Relaxed structures from a DFT study of Cd on Al's site in GaAlAs2 (P-4m2)

They can include metastable forms and reference structures, such as a clean host or a free molecule. Learned potentials proposed many of the starting structures, and made any amorphous part.

A periodic cell (Al11As24CdGa12, charge -1), relaxed in r2SCAN:
48
Lattice="-4.0142 -8.0284 -5.6691 4.0142 -8.0284 5.6691 -8.0284 4.0142 5.6691" pbc="T T T"
Al -6.033 -6.028 -2.868
Al -1.997 -10.029 -2.804
As -2.033 -12.052 -1.452
As -6.014 -8.017 -1.416
As -5.994 -4.032 -1.445
As -2.005 -8.127 -1.332
As -1.993 -3.913 -1.335
Ga -0.039 -12.063 -0.02
Ga -0.009 -8.063 0.029
Ga -8.027 -8.012 0
Ga -4.007 -8.05 0.026
Ga -7.995 -4.012 -0.022
Ga -4 -3.985 0.017
Ga 0 -3.971 0.034
As -0.104 -14.062 1.335
As -7.909 -2.005 1.333
As -4.034 -10.055 1.446
As 0.008 -10.075 1.431
As -8.025 -6.01 1.427
As -4.011 -6.016 1.424
As 0.007 -6.015 1.406
As -3.993 -1.982 1.445
As 0.025 -1.974 1.448
Al -2.002 -10.047 2.83
Al -6.016 -6.018 2.839
Al -1.992 -6.006 2.818
Al 1.998 -6.021 2.822
Cd -10.029 -2.008 2.826
Al -6.005 -1.992 2.826
Al -1.984 -1.989 2.843
Al -6.034 -10.046 2.855
Al 1.997 -10.042 2.857
As -6.03 -8.027 4.247
As -1.991 -8.016 4.21
As 1.987 -8.023 4.212
As -6.035 -4.006 4.247
As -2.013 -4.006 4.243
As -6.033 -12.053 4.255
As -6.031 0.007 4.255
Ga -3.987 -8.034 5.643
Ga -0.001 -8.024 5.664
Ga 3.976 -8.028 5.65
Ga -4.025 -4.017 5.67
Ga -0.007 -4.018 5.669
As -4.033 -6.03 7.085
As -0.036 -6.024 7.093
As -4.014 -2.003 7.088
Al -2.035 -6.021 8.506

A periodic cell (Al11As24CdGa12, atomic moments summing to 0.6 μB), relaxed in r2SCAN:
48
Lattice="-4.0142 -8.0284 -5.6691 4.0142 -8.0284 5.6691 -8.0284 4.0142 5.6691" pbc="T T T"
Al -6.043 -6.023 -2.869
As -2.033 -12.035 -1.44
As -6.019 -8.006 -1.408
As -5.999 -4.026 -1.438
As -2.007 -8.114 -1.299
As -1.997 -3.904 -1.299
Ga -0.031 -12.051 -0.031
Ga -8.027 -8.008 0.003
Ga -4.024 -8.04 0.038
Ga 0.009 -8.049 0.037
Ga -7.999 -4.006 -0.027
Ga -4.019 -3.982 0.028
Ga 0.018 -3.972 0.036
As -0.108 -14.052 1.344
As -7.917 -2 1.35
As 0.003 -10.073 1.435
As -8.02 -5.999 1.431
As -4.019 -6.009 1.439
As 0.006 -6.008 1.422
As -4.033 -10.053 1.453
As -3.991 -1.97 1.453
As 0.016 -1.96 1.452
Al -2.004 -10.04 2.832
Al 2.003 -10.045 2.831
Al -10.023 -5.995 2.843
Al -6.021 -6.011 2.849
Al -1.997 -6 2.823
Cd -10.035 -2 2.818
Al -6.004 -1.988 2.829
Al -6.036 -10.036 2.852
Al -1.988 -1.984 2.852
As -1.994 -8.012 4.214
As 1.989 -8.025 4.226
As -2.015 -4.003 4.249
As -6.028 -12.046 4.254
As -6.025 -8.024 4.253
As -6.033 -3.998 4.254
As -6.025 0.016 4.26
Ga -3.986 -8.031 5.639
Ga 3.988 -8.024 5.64
Ga -0.005 -8.021 5.66
Ga -4.025 -4.008 5.669
Ga -0.011 -4.008 5.668
As -4.027 -6.026 7.083
As -0.037 -6.018 7.091
As -4.015 -1.998 7.093
Al -2.033 -6.017 8.502
Al -6.025 -1.998 8.488

A periodic cell (Al23As48CdGa24, atomic moments summing to 0.6 μB), relaxed in r2SCAN:
96
Lattice="8.0284 0 -11.3381 4.0142 12.0426 -5.6691 8.0284 4.0142 11.3381" pbc="T T T"
Al 10.055 10.035 -14.176
As 10.035 8.022 -12.763
As 10.042 12.045 -12.769
As 14.076 11.908 -12.685
Ga 12.035 8.025 -11.339
Ga 12.043 12.047 -11.342
As 7.927 1.997 -9.998
As 8.037 6.016 -9.915
As 12.028 6.012 -9.911
As 8.031 10.034 -9.925
As 12.05 10.023 -9.915
As 16.053 14.05 -9.933
Cd 10.031 2.015 -8.516
Al 6.03 6.018 -8.505
Al 10.025 6.045 -8.48
Al 10.036 10.043 -8.518
Al 14.057 10.034 -8.497
As 6.032 4.009 -7.097
As 6.022 8.03 -7.096
As 14.05 8.024 -7.087
As 10.038 8.057 -7.089
As 6.026 12.039 -7.09
As 10.063 12.043 -7.125
As 14.06 12.046 -7.092
As 10.046 4.106 -7.021
Ga 4.027 4.012 -5.673
Ga 8.034 4.054 -5.664
Ga 12.037 4.051 -5.651
Ga 4.016 8.033 -5.669
Ga 8.024 8.042 -5.675
Ga 12.039 8.037 -5.668
Ga 8.057 12.039 -5.699
Ga 12.047 12.048 -5.678
Ga 16.068 12.043 -5.671
As 4.022 2.007 -4.254
As 8.043 2.02 -4.264
As 4.027 10.039 -4.252
As 8.033 10.042 -4.252
As 12.037 10.051 -4.254
As 12.087 14.052 -4.251
As 4.016 6.021 -4.25
As 8.023 6.047 -4.233
As 12.055 6.049 -4.224
As 16.058 10.04 -4.247
As 16.078 14.052 -4.248
Al 6.031 2.01 -2.853
Al 2.016 2 -2.836
Al 10.041 2.008 -2.841
Al 2.007 6.01 -2.834
Al 6.017 6.016 -2.835
Al 10.035 6.031 -2.83
Al 14.057 6.029 -2.827
Al 6.025 10 -2.832
Al 10.033 10.04 -2.837
Al 14.041 10.042 -2.848
Al 10.079 14.05 -2.84
Al 14.08 14.051 -2.833
As 14.034 3.998 -1.45
As 2.003 4.004 -1.416
As 6.034 4.005 -1.43
As 10.035 4.015 -1.425
As 6.017 7.994 -1.407
As 10.03 8.036 -1.417
As 14.033 8.046 -1.437
As 10.044 12.041 -1.419
As 14.053 12.041 -1.426
Ga 4.016 4.009 -0.007
Ga 8.032 4.016 0.002
Ga 12.044 4.015 -0.008
Ga 16.031 4.014 -0.026
Ga 8.026 8.025 0.005
Ga 12.036 8.034 0
Ga 16.026 8.029 -0.014
Ga 8.044 12.02 0.019
Ga 12.047 12.041 -0.002
Ga 16.055 12.034 -0.003
As 4.151 1.981 1.349
As 8.013 6.019 1.429
As 12.009 6.023 1.415
As 12.052 10.039 1.426
As 12.043 14.05 1.42
As 8.051 10.015 1.451
Al 6.006 6.018 2.836
Al 10.02 6.018 2.831
Al 14.025 6.025 2.803
Al 10.022 14.04 2.815
Al 14.051 14.053 2.83
Al 10.057 10.023 2.851
As 10.034 4.015 4.249
As 10.043 12.042 4.242
As 6.016 4.013 4.252
As 10.042 8.018 4.256
Ga 8.024 4.016 5.668
Ga 12.048 4.015 5.658
Ga 8.031 8.029 5.672
As 8.036 6.024 7.093

A periodic cell (Al23As48CdGa24, charge -1), relaxed in r2SCAN:
96
Lattice="8.0284 0 -11.3381 4.0142 12.0426 -5.6691 8.0284 4.0142 11.3381" pbc="T T T"
Al 10.052 10.039 -14.169
As 10.036 8.028 -12.757
As 10.047 12.048 -12.76
As 14.05 11.934 -12.69
Ga 8.028 8.018 -11.331
Ga 12.042 8.016 -11.325
Ga 8.038 12.041 -11.345
Ga 12.059 12.012 -11.324
As 7.92 2.006 -9.992
As 8.034 6.012 -9.912
As 12.032 6.006 -9.914
As 8.024 10.035 -9.919
As 12.034 10.013 -9.897
As 16.047 14.04 -9.935
Cd 10.034 2.005 -8.506
Al 6.029 6.018 -8.499
Al 10.034 6.042 -8.477
Al 6.02 10.043 -8.5
Al 10.034 10.036 -8.505
Al 14.051 10.024 -8.498
As 6.035 4.009 -7.091
As 6.021 8.031 -7.09
As 14.044 8.023 -7.08
As 10.028 8.056 -7.083
As 6.023 12.044 -7.083
As 10.055 12.04 -7.119
As 14.056 12.042 -7.097
As 10.037 4.119 -7.021
Ga 4.031 4.008 -5.668
Ga 8.046 4.046 -5.653
Ga 12.028 4.042 -5.653
Ga 4.014 8.037 -5.663
Ga 8.027 8.044 -5.66
Ga 12.032 8.03 -5.66
Ga 16.06 12.04 -5.67
Ga 8.061 12.059 -5.685
Ga 12.045 12.053 -5.681
As 8.033 2.007 -4.262
As 12.031 10.05 -4.256
As 16.079 14.054 -4.253
As 4.02 2.003 -4.244
As 4.011 6.02 -4.25
As 8.018 6.048 -4.23
As 12.055 6.039 -4.219
As 4.024 10.044 -4.247
As 16.056 10.034 -4.245
As 8.021 10.053 -4.247
As 12.081 14.05 -4.243
Al 10.059 14.05 -2.855
Al 2.013 2.006 -2.826
Al 6.037 2.008 -2.845
Al 10.034 2.007 -2.846
Al 2.008 6.015 -2.828
Al 6.02 6.022 -2.836
Al 10.033 6.033 -2.83
Al 14.055 6.034 -2.818
Al 6.022 10.014 -2.81
Al 10.025 10.045 -2.836
Al 14.035 10.053 -2.85
Al 14.079 14.051 -2.836
As 14.034 3.996 -1.451
As 2.007 4.013 -1.415
As 6.038 4.02 -1.447
As 10.033 4.016 -1.43
As 6.013 8.001 -1.413
As 10.025 8.039 -1.417
As 14.034 8.059 -1.439
As 10.026 12.047 -1.419
As 14.049 12.047 -1.419
Ga 4.044 4 -0.015
Ga 8.027 4.008 -0.005
Ga 12.04 4.021 -0.01
Ga 16.029 4.022 -0.017
Ga 8.017 8.021 0.008
Ga 12.035 8.03 -0.002
Ga 16.03 8.021 -0.012
Ga 8.012 12.003 0.014
Ga 12.033 12.039 -0.003
As 4.123 2.007 1.352
As 8.009 6.011 1.424
As 12.005 6.022 1.423
As 12.047 10.033 1.426
As 12.042 14.05 1.42
As 8.047 10.011 1.454
Al 6.004 6.015 2.839
Al 10.011 6.018 2.836
Al 14.029 6.021 2.81
Al 10.018 14.039 2.811
Al 10.049 10.022 2.853
As 10.036 4.012 4.25
As 10.037 12.043 4.246
As 6.011 4.01 4.251
As 10.042 8.018 4.261
Ga 8.019 4.017 5.665
Ga 8.027 8.023 5.675
As 8.031 6.019 7.101

A periodic cell (Al11As24CdGa12, net moment 1 μB), relaxed in HSE06:
48
Lattice="-4.0142 -8.0284 -5.6691 4.0142 -8.0284 5.6691 -8.0284 4.0142 5.6691" pbc="T T T"
Al -6.043 -6.023 -2.869
As -2.033 -12.035 -1.44
As -6.019 -8.006 -1.408
As -5.999 -4.026 -1.438
As -2.007 -8.114 -1.299
As -1.997 -3.904 -1.299
Ga -0.031 -12.051 -0.031
Ga -8.027 -8.008 0.003
Ga -4.024 -8.04 0.038
Ga 0.009 -8.049 0.037
Ga -7.999 -4.006 -0.027
Ga -4.019 -3.982 0.028
Ga 0.018 -3.972 0.036
As -0.108 -14.052 1.344
As -7.917 -2 1.35
As 0.003 -10.073 1.435
As -8.02 -5.999 1.431
As -4.019 -6.009 1.439
As 0.006 -6.008 1.422
As -4.033 -10.053 1.453
As -3.991 -1.97 1.453
As 0.016 -1.96 1.452
Al -2.004 -10.04 2.832
Al 2.003 -10.045 2.831
Al -10.023 -5.995 2.843
Al -6.021 -6.011 2.849
Al -1.997 -6 2.823
Cd -10.035 -2 2.818
Al -6.004 -1.988 2.829
Al -6.036 -10.036 2.852
Al -1.988 -1.984 2.852
As -1.994 -8.012 4.214
As 1.989 -8.025 4.226
As -2.015 -4.003 4.249
As -6.028 -12.046 4.254
As -6.025 -8.024 4.253
As -6.033 -3.998 4.254
As -6.025 0.016 4.26
Ga -3.986 -8.031 5.639
Ga 3.988 -8.024 5.64
Ga -0.005 -8.021 5.66
Ga -4.025 -4.008 5.669
Ga -0.011 -4.008 5.668
As -4.027 -6.026 7.083
As -0.037 -6.018 7.091
As -4.015 -1.998 7.093
Al -2.033 -6.017 8.502
Al -6.025 -1.998 8.488

A periodic cell (Al11As24CdGa12, charge -1), relaxed in HSE06:
48
Lattice="-4.0142 -8.0284 -5.6691 4.0142 -8.0284 5.6691 -8.0284 4.0142 5.6691" pbc="T T T"
Al -6.03 -6.035 -2.877
Al -1.996 -10.023 -2.801
As -2.032 -12.048 -1.452
As -5.99 -4.042 -1.452
As -6.011 -8.015 -1.413
As -2.005 -8.113 -1.336
As -1.995 -3.928 -1.34
Ga -0.037 -12.06 -0.019
Ga -4.004 -8.055 0.03
Ga -0.008 -8.062 0.025
Ga -8.03 -8.014 -0.001
Ga -7.987 -4.003 -0.02
Ga -4 -3.978 0.018
Ga -0.005 -3.968 0.031
As -0.093 -14.063 1.336
As -7.921 -2.003 1.346
As 0.01 -10.072 1.434
As -8.027 -6.007 1.424
As -4.014 -6.013 1.417
As 0.01 -6.014 1.401
As 0.03 -1.969 1.447
As -4.034 -10.059 1.456
As -3.991 -1.982 1.457
Al -2 -10.047 2.835
Al -6.017 -6.022 2.836
Al -1.992 -6.004 2.81
Al 1.998 -6.019 2.826
Cd -10.032 -2.007 2.826
Al -6.01 -1.99 2.829
Al -1.978 -1.989 2.847
Al -6.038 -10.05 2.857
Al 1.996 -10.049 2.861
As -6.027 -8.03 4.247
As -1.992 -8.009 4.205
As 1.982 -8.025 4.209
As -6.034 -4.01 4.241
As -2.014 -4.01 4.242
As -6.025 -12.055 4.26
As -6.036 0.012 4.253
Ga -3.985 -8.038 5.645
Ga 3.976 -8.026 5.645
Ga -0.004 -8.029 5.665
Ga -4.027 -4.019 5.669
Ga -0.007 -4.017 5.672
As -4.038 -6.033 7.085
As -0.039 -6.026 7.092
As -4.018 -2.004 7.086
Al -2.038 -6.018 8.504

A periodic cell (Al11As24CdGa12, net moment 1 μB), relaxed in DD-RSH-CAM:
48
Lattice="-4.0142 -8.0284 -5.6691 4.0142 -8.0284 5.6691 -8.0284 4.0142 5.6691" pbc="T T T"
Al -6.047 -6.03 -2.874
As -5.999 -4.033 -1.454
As -2.032 -12.031 -1.446
As -6.014 -8.009 -1.414
As -2.011 -8.116 -1.297
As -2 -3.901 -1.296
Ga -0.03 -12.052 -0.031
Ga -8.03 -8.008 -0.003
Ga -4.028 -8.044 0.046
Ga 0.014 -8.046 0.032
Ga -7.989 -4.001 -0.023
Ga -4.029 -3.976 0.032
Ga 0.021 -3.973 0.038
As -0.108 -14.055 1.352
As -0.001 -10.07 1.436
As -8.02 -6.002 1.433
As -4.018 -6.006 1.44
As 0.008 -6.01 1.43
As -7.915 -1.992 1.357
As -4.035 -10.06 1.467
As -3.99 -1.971 1.471
As 0.023 -1.952 1.451
Al 1.999 -10.052 2.826
Al -2.004 -10.038 2.836
Al -10.021 -5.991 2.841
Al -6.02 -6.013 2.847
Al -1.998 -5.995 2.823
Cd -10.034 -1.999 2.818
Al -6.007 -1.988 2.834
Al -6.04 -10.041 2.856
Al -1.98 -1.984 2.85
As -6.028 -8.027 4.245
As -1.989 -8.006 4.206
As 1.984 -8.032 4.214
As -6.026 -4.002 4.246
As -2.018 -4 4.242
As -6.017 -12.048 4.257
As -6.031 0.021 4.25
Ga -3.986 -8.029 5.633
Ga 3.987 -8.019 5.631
Ga -0.006 -8.025 5.663
Ga -4.023 -4.011 5.672
Ga -0.012 -4.008 5.668
As -4.029 -6.032 7.09
As -0.043 -6.018 7.095
As -4.015 -1.995 7.094
Al -2.035 -6.011 8.502
Al -6.021 -1.998 8.491

A periodic cell (Al11As24CdGa12, charge -1), relaxed in DD-RSH-CAM:
48
Lattice="-4.0142 -8.0284 -5.6691 4.0142 -8.0284 5.6691 -8.0284 4.0142 5.6691" pbc="T T T"
Al -6.037 -6.036 -2.878
Al -1.997 -10.026 -2.8
As -2.032 -12.05 -1.457
As -5.992 -4.043 -1.459
As -6.009 -8.014 -1.417
As -2.006 -8.123 -1.334
As -1.993 -3.919 -1.338
Ga -0.038 -12.06 -0.02
Ga -4.006 -8.059 0.034
Ga -0.005 -8.062 0.025
Ga -8.03 -8.012 -0.004
Ga -7.985 -4.008 -0.02
Ga -4.003 -3.974 0.018
Ga -0.002 -3.968 0.035
As -0.104 -14.065 1.337
As -7.91 -2.001 1.341
As 0.01 -10.071 1.437
As -8.027 -6.01 1.433
As -4.014 -6.011 1.419
As 0.01 -6.016 1.408
As -4.035 -10.062 1.466
As -3.988 -1.983 1.467
As 0.032 -1.966 1.451
Al -1.998 -10.047 2.836
Al -6.015 -6.021 2.837
Al -1.994 -6.004 2.809
Al 2 -6.019 2.824
Cd -10.03 -2.007 2.826
Al -6.007 -1.99 2.83
Al -1.975 -1.988 2.848
Al -6.041 -10.05 2.859
Al 1.994 -10.046 2.862
As -6.029 -8.029 4.242
As -1.988 -8.008 4.199
As 1.978 -8.023 4.202
As -6.031 -4.009 4.236
As -2.016 -4.01 4.236
As -6.038 0.011 4.248
As -6.023 -12.055 4.257
Ga -3.984 -8.033 5.64
Ga 3.974 -8.027 5.64
Ga -0.004 -8.031 5.667
Ga -4.026 -4.021 5.671
Ga -0.008 -4.015 5.671
As -4.039 -6.035 7.093
As -0.043 -6.024 7.093
As -4.017 -2.002 7.087
Al -2.038 -6.018 8.505
